Relaxed surfaces of Pt5GaAs (P4/mmm)

Miller indices refer to the conventional cell with roughly a = 3.9 Å, c = 6.9 Å. A slab's termination, or an adsorbate's site, needn't be the most stable one. Unless it was free, the lattice is the bulk crystal's, which may come from another functional.

A (001) slab with H added as an adsorbate (2 As, 2 Ga, 1 H and 10 Pt atoms), relaxed in RPBE with the first 9 atoms held:
15
Lattice="5.675 0 0 0 5.675 0 0 0 21.3669" pbc="T T F"
As 0 0 6.102
Pt 1.461 1.461 7.507
Pt 4.214 1.461 7.507
Pt 1.461 4.214 7.507
Pt 4.214 4.214 7.507
Pt 0 0 9.433
Ga 2.838 0 9.433
Ga 0 2.838 9.433
Pt 2.838 2.838 9.433
Pt 1.416 1.369 11.406
Pt 4.259 1.369 11.406
Pt 1.383 4.28 11.353
Pt 4.293 4.28 11.353
H 0 1.088 12.396
As 2.838 2.885 12.828

A (001) slab with H added as an adsorbate (2 As, 2 Ga, 1 H and 10 Pt atoms), relaxed in RPBE with the first 9 atoms held:
15
Lattice="5.675 0 0 0 5.675 0 0 0 21.3669" pbc="T T F"
As 0 0 6.102
Pt 1.461 1.461 7.507
Pt 4.214 1.461 7.507
Pt 1.461 4.214 7.507
Pt 4.214 4.214 7.507
Pt 0 0 9.433
Ga 2.838 0 9.433
Ga 0 2.838 9.433
Pt 2.838 2.838 9.433
Pt 1.394 1.394 11.36
Pt 4.305 1.392 11.391
Pt 1.392 4.305 11.391
Pt 4.285 4.285 11.4
H 5.386 5.386 12.119
As 2.821 2.821 12.815

A (001) slab with H added as an adsorbate (2 As, 2 Ga, 1 H and 10 Pt atoms), relaxed in RPBE with the first 9 atoms held:
15
Lattice="5.675 0 0 0 5.675 0 0 0 21.3669" pbc="T T F"
As 0 0 6.102
Pt 1.461 1.461 7.507
Pt 4.214 1.461 7.507
Pt 1.461 4.214 7.507
Pt 4.214 4.214 7.507
Pt 0 0 9.433
Ga 2.838 0 9.433
Ga 0 2.838 9.433
Pt 2.838 2.838 9.433
Pt 1.385 1.385 11.394
Pt 4.29 1.385 11.394
Pt 1.385 4.29 11.394
Pt 4.29 4.29 11.394
H 0 0 11.915
As 2.838 2.838 12.811

A (001) slab with H added as an adsorbate (2 As, 2 Ga, 1 H and 10 Pt atoms), relaxed in RPBE with the first 9 atoms held:
15
Lattice="5.675 0 0 0 5.675 0 0 0 21.3669" pbc="T T F"
As 0 0 6.102
Pt 1.461 1.461 7.507
Pt 4.214 1.461 7.507
Pt 1.461 4.214 7.507
Pt 4.214 4.214 7.507
Pt 0 0 9.433
Ga 2.838 0 9.433
Ga 0 2.838 9.433
Pt 2.838 2.838 9.433
Pt 1.365 1.365 11.375
Pt 4.31 1.365 11.375
Pt 1.365 4.31 11.375
Pt 4.31 4.31 11.375
As 2.838 2.838 12.67
H 2.838 2.838 14.206

A (001) slab (2 As, 2 Ga and 10 Pt atoms), relaxed in RPBE with the first 9 atoms held:
14
Lattice="5.675 0 0 0 5.675 0 0 0 21.3669" pbc="T T F"
As 0 0 6.102
Pt 1.461 1.461 7.507
Pt 4.214 1.461 7.507
Pt 1.461 4.214 7.507
Pt 4.214 4.214 7.507
Pt 0 0 9.433
Ga 2.838 0 9.433
Ga 0 2.838 9.433
Pt 2.838 2.838 9.433
Pt 1.378 1.373 11.354
Pt 4.297 1.373 11.354
Pt 1.377 4.294 11.353
Pt 4.298 4.294 11.353
As 2.838 2.832 12.756
